Relaxed structures: I4/mmm La2O2Te(103) on I4/mmm Ca4As2O(101)

2 cells of La2O2Te(103) on 2 of Ca4As2O(101), with [010] along [1-1-1]; the film is strained by +2.1% and −3.9% in the plane and +1.1% along its normal. The learned potential PET-MAD placed the film on the substrate, for up to three pairs of terminations. DFT then relaxed up to 6 Å on each side of the interface, with the rest of the substrate held and the rest of the film rigid, and the same atoms of each slab alone.

The interface (24 As, 48 Ca, 28 La, 40 O and 14 Te atoms), relaxed in r2SCAN+rVV10:
154
Lattice="2.2652 8.0062 0 -9.0607 0 0 0 0 60.48" pbc="T T F"
Ca -6.802 7.585 7.16
Ca -2.271 7.585 7.16
O -6.802 0.144 7.284
O -2.272 0.144 7.284
Ca -6.803 2.124 8.359
Ca -2.272 2.124 8.359
As -6.797 5.038 8.839
As -2.266 5.038 8.839
Ca -4.532 6.9 9.25
Ca -0.002 6.9 9.25
As -4.535 1.068 9.967
As -0.005 1.068 9.967
Ca -4.529 3.943 10.815
Ca 0.001 3.943 10.815
Ca -6.796 6.446 11.514
Ca -2.265 6.446 11.514
O -4.531 6.457 11.512
O 0 6.457 11.512
Ca -6.796 0.927 12.244
Ca -2.265 0.927 12.244
As -6.796 3.751 13.077
As -2.265 3.751 13.077
Ca -4.53 5.768 13.672
Ca 0 5.768 13.672
As -6.795 7.785 14.267
As -2.265 7.785 14.267
Ca -4.53 2.603 15.1
Ca 0 2.603 15.1
Ca -6.795 5.127 15.845
O -4.53 5.127 15.845
Ca -2.265 5.127 15.845
O 0 5.127 15.845
Ca -4.53 7.651 16.59
Ca 0 7.651 16.59
As -6.795 2.47 17.423
As -2.265 2.47 17.423
Ca -4.53 4.486 18.017
Ca 0 4.486 18.017
As -6.795 6.503 18.612
As -2.265 6.503 18.612
Ca -4.53 1.321 19.446
Ca 0 1.321 19.446
Ca -6.796 3.845 20.19
O -4.53 3.845 20.19
Ca -2.265 3.845 20.19
O 0 3.845 20.19
Ca -4.53 6.369 20.935
Ca 0 6.369 20.935
As -6.796 1.188 21.768
As -2.265 1.188 21.768
Ca -4.53 3.204 22.363
Ca 0 3.204 22.363
As -6.796 5.221 22.958
As -2.265 5.221 22.958
Ca -4.53 0.039 23.791
Ca 0 0.039 23.791
Ca -6.795 2.563 24.535
O -4.53 2.563 24.535
Ca -2.265 2.563 24.535
O 0 2.563 24.535
Ca -4.53 5.088 25.28
Ca 0 5.088 25.28
As -4.53 7.912 26.113
As 0 7.912 26.113
Ca -4.53 1.923 26.708
Ca 0 1.923 26.708
As -2.275 3.986 27.248
As -6.802 3.971 27.261
Ca -2.237 6.864 28.081
Ca -6.825 6.843 28.18
O -4.529 1.266 28.898
Ca -2.266 1.304 28.856
O 0.009 1.299 28.915
Ca -6.779 1.212 28.963
Ca 0.011 3.781 29.397
Ca -4.637 3.812 29.487
As -0.105 6.723 30.344
As -4.769 6.659 30.63
Ca -4.361 0.938 31.336
Ca 0.01 0.887 31.298
As -2.179 2.817 31.292
As -6.706 2.746 31.443
Ca -2.362 5.495 31.636
Ca -7.229 5.441 31.945
O -4.036 1.064 33.667
O -2.662 5.355 33.826
La -2.532 2.924 34.272
La -6.161 1.858 34.45
Te -0.289 0.364 34.465
La -4.846 5.844 34.578
Te 0.829 4.53 34.759
La -1.351 7.076 34.773
O -4.623 3.564 35.178
O -3.544 7.615 35.352
O -6.56 1.962 36.833
O -5.369 5.927 36.851
Te -2.948 1.12 37.516
La 0.325 2.541 37.539
La -5.141 3.688 37.586
Te -1.856 5.145 37.635
La 1.494 6.502 37.559
La -4.019 7.753 37.672
O -8.462 0.299 38.341
O -7.301 4.283 38.366
O -0.155 2.636 39.873
O 0.978 6.639 39.873
Te -5.645 1.8 40.616
La -2.33 3.185 40.572
Te -4.513 5.803 40.616
La -1.198 7.188 40.572
La 0.107 0.408 40.673
La 1.239 4.412 40.673
O -2.075 0.953 41.372
O -0.942 4.956 41.372
O -2.824 3.265 42.897
O -1.691 7.268 42.897
Te -8.314 2.429 43.641
La -4.999 3.814 43.597
Te -7.181 6.432 43.641
La -3.867 7.817 43.597
La -2.562 1.037 43.698
La -1.43 5.04 43.698
O -4.743 1.582 44.397
O -3.611 5.585 44.397
O -5.492 3.894 45.922
O -4.36 7.897 45.922
La -8.8 0.44 46.622
La -7.668 4.443 46.622
La -5.231 1.666 46.723
Te -1.922 3.058 46.666
La -4.098 5.669 46.723
Te -0.789 7.061 46.666
O -7.412 2.21 47.422
O -6.279 6.213 47.422
O -0.214 0.542 48.926
O 0.918 4.545 48.926
La -2.378 1.102 49.582
La -1.245 5.105 49.582
Te -4.569 3.7 49.706
Te -3.436 7.704 49.706
La -7.855 2.311 49.755
La -6.722 6.314 49.755
O -1.004 2.884 50.394
O 0.129 6.887 50.394
O -2.827 1.213 51.932
O -1.694 5.216 51.932
Te -8.377 0.327 52.683
La -4.943 1.785 52.688
La -1.395 2.976 52.665
Te -7.244 4.33 52.683
La -3.81 5.789 52.688
La -0.263 6.979 52.665
O -3.554 3.56 53.372
O -2.421 7.563 53.372

The strained slab of I4/mmm La2O2Te(103) alone (28 La, 28 O and 14 Te atoms), relaxed in r2SCAN+rVV10:
70
Lattice="2.2652 8.0062 0 -9.0607 0 0 0 0 33.6" pbc="T T F"
O -3.927 1.248 7.035
O -2.795 5.251 7.036
Te -0.227 0.493 7.747
La -2.53 3.011 7.718
Te 0.905 4.497 7.747
La -1.397 7.014 7.718
La -6.08 1.831 7.766
La -4.947 5.834 7.765
O -4.648 3.595 8.485
O -3.515 7.598 8.485
O -6.484 1.931 10.04
O -5.351 5.934 10.04
Te -2.934 1.116 10.722
La 0.365 2.509 10.685
Te -1.801 5.12 10.722
La 1.498 6.512 10.685
La -5.108 3.711 10.843
La -3.976 7.714 10.842
O -8.413 0.276 11.518
O -7.28 4.279 11.518
O -0.1 2.613 13.028
O 1.033 6.616 13.028
La -2.276 3.162 13.727
La -1.143 7.165 13.727
La -8.899 0.386 13.828
Te -5.59 1.777 13.771
La -7.767 4.389 13.828
Te -4.458 5.78 13.771
O -2.02 0.93 14.528
O -0.887 4.933 14.528
O -2.769 3.242 16.053
O -1.636 7.245 16.053
Te -8.259 2.406 16.796
La -4.944 3.791 16.753
Te -7.126 6.409 16.796
La -3.812 7.794 16.753
La -2.507 1.014 16.853
La -1.375 5.018 16.853
O -4.688 1.559 17.552
O -3.556 5.562 17.552
O -5.437 3.871 19.078
O -4.305 7.874 19.078
La -8.745 0.417 19.777
Te -1.867 3.035 19.821
La -7.613 4.42 19.777
Te -0.734 7.038 19.821
La -5.176 1.643 19.878
La -4.043 5.646 19.878
O -7.357 2.188 20.578
O -6.224 6.191 20.578
O -0.159 0.52 22.082
O 0.973 4.523 22.082
La -2.323 1.079 22.737
La -1.19 5.082 22.737
La -7.8 2.288 22.91
Te -4.514 3.678 22.861
La -6.667 6.291 22.91
Te -3.381 7.681 22.861
O -0.949 2.861 23.549
O 0.184 6.864 23.549
O -2.772 1.19 25.088
O -1.639 5.193 25.088
Te -8.322 0.304 25.838
La -4.888 1.763 25.843
La -1.34 2.953 25.82
Te -7.189 4.308 25.838
La -3.755 5.766 25.843
La -0.208 6.957 25.82
O -3.499 3.537 26.527
O -2.366 7.54 26.527

The interface (24 As, 48 Ca, 28 La, 40 O and 14 Te atoms), relaxed in r2SCAN+rVV10:
154
Lattice="2.2652 8.0062 0 -9.0607 0 0 0 0 60.48" pbc="T T F"
Ca -6.81 2.247 7.338
Ca -2.28 2.247 7.338
As -6.794 4.89 7.889
As -2.263 4.89 7.889
Ca -4.53 6.726 8.009
Ca 0 6.726 8.009
As -4.542 0.967 8.68
As -0.011 0.967 8.68
Ca -4.531 3.835 9.761
Ca -0.001 3.835 9.761
O -4.531 6.451 10.324
O -0.001 6.451 10.324
Ca -6.796 6.386 10.353
Ca -2.265 6.386 10.353
Ca -6.795 0.828 11.066
Ca -2.265 0.828 11.066
As -6.796 3.701 11.981
As -2.266 3.701 11.981
Ca -4.53 5.768 12.517
Ca 0 5.768 12.517
As -6.795 7.785 13.111
As -2.265 7.785 13.111
Ca -4.53 2.603 13.945
Ca 0 2.603 13.945
Ca -6.795 5.127 14.689
O -4.53 5.127 14.689
Ca -2.265 5.127 14.689
O 0 5.127 14.689
Ca -4.53 7.651 15.434
Ca 0 7.651 15.434
As -6.795 2.47 16.267
As -2.265 2.47 16.267
Ca -4.53 4.486 16.862
Ca 0 4.486 16.862
As -6.795 6.503 17.457
As -2.265 6.503 17.457
Ca -4.53 1.321 18.29
Ca 0 1.321 18.29
Ca -6.796 3.845 19.034
O -4.53 3.845 19.034
Ca -2.265 3.845 19.034
O 0 3.845 19.034
Ca -4.53 6.369 19.779
Ca 0 6.369 19.779
As -6.796 1.188 20.612
As -2.265 1.188 20.612
Ca -4.53 3.204 21.207
Ca 0 3.204 21.207
As -6.796 5.221 21.802
As -2.265 5.221 21.802
Ca -4.53 0.039 22.635
Ca 0 0.039 22.635
Ca -6.795 2.563 23.38
O -4.53 2.563 23.38
Ca -2.265 2.563 23.38
O 0 2.563 23.38
Ca -4.53 5.088 24.124
Ca 0 5.088 24.124
As -4.53 7.912 24.958
As 0 7.912 24.958
Ca -4.53 1.923 25.552
Ca 0 1.923 25.552
As -6.795 3.939 26.147
As -2.265 3.939 26.147
Ca -6.795 6.764 26.98
Ca -2.265 6.764 26.98
Ca -6.795 1.247 27.744
O -0.004 1.248 27.733
O -4.531 1.283 27.735
Ca -2.267 1.284 27.695
Ca -4.505 3.784 28.384
Ca 0.023 3.786 28.427
As -4.495 6.581 29.217
As 0.046 6.65 29.264
Ca -0.096 0.735 29.944
Ca -4.439 0.857 29.985
As -6.867 2.64 30.413
As -2.274 2.734 30.398
Ca -2.091 5.597 30.941
Ca -6.651 5.387 31.158
Ca -6.824 0.088 31.686
O -6.75 7.459 32.044
O -2.293 7.703 31.999
Ca -2.179 0.003 32.082
O -5.886 4.828 33.38
O -7.034 0.741 33.77
La -7.25 2.999 34.072
Te -0.496 5.462 34.074
La -3.747 4.16 34.309
La -4.848 0.136 34.398
La -6.245 6.998 34.388
Te -1.633 1.537 34.647
O -5.175 2.464 35.027
O -4.027 6.353 35.081
O -3.292 4.055 36.624
O -4.437 0.048 36.727
Te -6.903 4.875 37.274
La -4.696 2.3 37.425
La -1.095 3.466 37.369
La 0.018 7.499 37.397
Te -7.984 0.853 37.46
La -3.569 6.266 37.457
O -2.534 1.726 38.198
O -1.381 5.696 38.157
O -0.625 3.366 39.695
O 0.508 7.369 39.695
Te -5.328 0.199 40.439
La -7.51 2.817 40.395
Te -4.195 4.202 40.439
La -6.377 6.82 40.395
La -2.019 1.59 40.495
La -0.886 5.593 40.495
O 0.162 1.046 41.195
O 1.295 5.049 41.195
O -7.017 2.737 42.72
O -5.884 6.74 42.72
La -4.841 2.188 43.42
La -3.709 6.191 43.42
La -8.411 0.962 43.52
Te -1.527 3.573 43.464
La -7.278 4.965 43.52
Te -0.394 7.576 43.464
O -6.23 0.417 44.22
O -5.097 4.42 44.22
O -4.348 2.108 45.745
O -3.216 6.111 45.745
La -2.173 1.559 46.445
La -1.04 5.562 46.445
La -5.742 0.333 46.545
Te -7.919 2.944 46.489
La -4.61 4.336 46.545
Te -6.786 6.947 46.489
O -2.429 3.791 47.245
O -1.296 7.794 47.245
O -1.698 1.456 48.749
O -0.565 5.459 48.749
La -8.595 0.897 49.404
La -7.463 4.9 49.404
Te -5.272 2.301 49.528
Te -4.139 6.304 49.528
La -1.986 3.691 49.577
La -0.853 7.694 49.577
O 0.224 3.118 50.216
O 1.357 7.121 50.216
O -8.146 0.786 51.755
O -7.014 4.789 51.755
La -6.03 0.213 52.51
Te -2.596 1.671 52.506
La 0.615 3.026 52.487
La -4.898 4.216 52.51
Te -1.464 5.674 52.506
La 1.748 7.029 52.487
O -6.287 2.442 53.194
O -5.154 6.445 53.194
